Relaxed point defects in SrGd2O4 (Pnma)

Each is one defect in a periodic cell, named by the atoms that it adds and removes. Nearby atoms may have rearranged, and its site needn't be the most stable one. Unless it was free, the lattice is the bulk crystal's, which may come from another functional.

One interstitial Cl atom (ClGd24O48Sr12, net moment 1 μB), relaxed in r2SCAN with the lattice free:
85
Lattice="10.2263 0.0039 0.0125 10.2302 10.4726 0.0082 20.4673 0.0029 12.1152" pbc="T T T"
O 3.741 2.641 0.198
O 13.985 6.107 0.228
O 13.973 9.607 0.241
O 10.932 2.637 0.913
O 10.93 6.114 0.927
O 21.167 9.615 0.94
Gd 9.386 0.886 1.298
Gd 5.824 2.621 1.345
Gd 9.376 4.373 1.336
Gd 16.048 6.118 1.383
Gd 19.586 7.876 1.35
Gd 16.021 9.614 1.437
Sr 12.743 0.896 1.746
Sr 12.748 7.861 1.739
Sr 12.759 4.373 1.774
O 18.244 9.64 2.082
O 8.006 2.628 2.151
O 18.226 6.108 2.176
O 15.215 0.927 2.561
O 15.389 4.359 2.592
O 15.267 7.838 2.589
O 10.358 0.916 3.39
O 10.319 4.359 3.398
O 20.536 7.847 3.435
O 13.083 2.688 3.826
O 13.108 6.065 3.838
O 23.389 9.6 3.932
Sr 18.132 1.056 4.201
Sr 17.874 4.358 4.248
Sr 18.06 7.663 4.304
Gd 14.285 1.021 4.685
Gd 10.984 2.659 4.695
Gd 14.501 4.361 4.693
Gd 21.207 6.088 4.697
Gd 24.56 7.722 4.69
Gd 21.217 9.614 4.665
Cl 26.466 9.679 4.833
O 15.999 6.051 5.025
O 16.04 2.624 5.064
O 19.136 2.643 5.812
O 19.201 5.973 5.75
O 19.268 9.759 5.76
O 11.626 0.928 6.222
O 21.734 7.844 6.246
O 21.776 4.366 6.286
O 27.622 7.895 6.69
O 14.612 0.837 6.957
O 24.798 4.35 7
O 24.729 7.886 6.986
Gd 19.685 0.88 7.411
Gd 16.144 2.611 7.374
Gd 19.67 4.382 7.414
Gd 26.362 6.14 7.393
Gd 29.826 7.888 7.406
Gd 26.372 9.568 7.606
Sr 22.96 9.601 7.803
Sr 22.983 2.641 7.867
Sr 22.959 6.126 7.87
O 17.525 0.874 8.23
O 27.724 4.377 8.203
O 20.363 2.63 8.637
O 30.548 6.152 8.645
O 30.625 9.602 8.616
O 27.769 7.907 8.763
O 25.425 2.61 9.475
O 25.382 6.125 9.473
O 35.629 9.615 9.57
O 22.612 0.888 9.941
O 22.605 4.382 9.923
O 32.843 7.858 9.973
Sr 28.059 2.623 10.301
Sr 28.068 6.09 10.382
Sr 28.09 9.621 10.496
Gd 21.253 2.639 10.727
Gd 24.766 4.373 10.729
Gd 31.461 6.127 10.745
Gd 31.497 9.605 10.729
Gd 24.75 0.897 10.78
Gd 35 7.849 10.79
O 19.68 0.887 11.121
O 29.894 4.371 11.139
O 29.921 7.876 11.178
O 26.827 0.892 11.902
O 26.828 4.364 11.867
O 37.058 7.868 11.957
